Relaxed structures: In0.3125Ga0.6875As0.3125Sb0.6875/In0.0625Al0.9375As on InP(001)

Each layer is strained to the substrate's lattice, and an alloy is one quasirandom cell.

A superlattice of the two layers (Al22As30Ga17In9Sb18), relaxed in r2SCAN:
96
Lattice="8.3226 0 0 0 8.3226 0 0 0 35.3969" pbc="T T T"
Ga 0.014 4.167 0.642
Ga 4.152 4.159 0.702
Ga 4.201 8.299 0.815
In 8.286 8.312 0.801
Sb 6.258 4.221 2.192
Sb 2.07 4.148 2.259
As 6.151 8.222 2.304
Sb 2.168 0.029 2.485
In 6.226 2.007 3.829
Ga 6.209 6.277 3.789
Ga 2.095 6.162 3.895
Ga 2.09 2.184 3.982
Sb 4.179 6.146 5.442
Sb 8.29 6.157 5.375
Sb 0.033 2.185 5.57
Sb 4.125 2.2 5.593
In 0.051 8.257 7.117
Ga 4.255 4.225 7.221
Ga 8.243 4.249 7.18
In 4.097 8.286 7.163
As 6.255 4.298 8.647
Sb 2.081 4.205 8.735
Sb 6.257 8.215 8.833
Sb 2.048 8.304 8.979
In 6.313 2.237 10.249
Ga 6.239 6.112 10.347
Ga 2.006 2.152 10.384
Ga 2.09 6.184 10.454
As 8.307 6.112 11.745
As 0.053 2.198 11.844
As 4.181 6.202 11.804
Sb 4.115 2.081 11.917
Ga 0.039 4.192 13.26
Ga 4.134 4.28 13.303
Ga 4.223 8.167 13.337
In 8.264 8.282 13.253
Sb 6.247 4.246 14.776
As 6.167 8.185 14.825
Sb 2.089 4.21 14.896
Sb 2.151 8.284 14.943
In 6.187 1.981 16.342
Ga 2.136 2.103 16.444
Ga 6.218 6.293 16.382
Ga 2.09 6.23 16.531
Sb 0.059 2.157 17.994
Sb 8.276 6.181 17.982
Sb 4.105 2.071 18.142
Sb 4.194 6.249 18.063
In 0.014 0.005 19.684
Al 4.173 4.179 19.689
Al 8.31 4.17 19.665
Al 4.149 8.302 19.715
As 2.075 4.178 21.045
As 6.154 0.004 21.144
As 6.247 4.159 21.063
As 2.171 8.308 21.168
Al 2.094 2.103 22.44
Al 6.228 2.094 22.453
Al 2.089 6.221 22.467
Al 6.232 6.231 22.45
As 0.002 2.083 23.787
As 4.158 2.096 23.813
As 4.164 6.228 23.818
As 8.318 6.24 23.799
Al 0.001 0.002 25.153
Al 4.16 0.001 25.16
Al 4.162 4.161 25.163
Al 8.321 4.159 25.156
As 2.076 0 26.521
As 6.246 0.001 26.52
As 2.089 4.161 26.501
As 6.234 4.16 26.502
Al 2.092 2.093 27.863
Al 6.231 2.093 27.864
Al 2.091 6.229 27.864
Al 6.232 6.228 27.864
As 4.162 2.075 29.239
As 0 2.179 29.176
As 0.001 6.142 29.181
As 4.161 6.245 29.241
Al 4.164 0 30.615
In 8.319 0.002 30.631
Al 0.003 4.157 30.636
Al 4.159 4.158 30.596
As 2.107 4.152 31.99
As 6.218 4.159 31.978
As 2.186 0.004 32.068
As 6.136 8.32 32.08
Al 2.123 2.087 33.389
Al 6.206 2.102 33.373
Al 2.116 6.229 33.359
Al 6.208 6.216 33.374
As 0.01 6.185 34.639
As 8.317 2.134 34.657
As 4.174 2.059 34.792
As 4.152 6.245 34.768
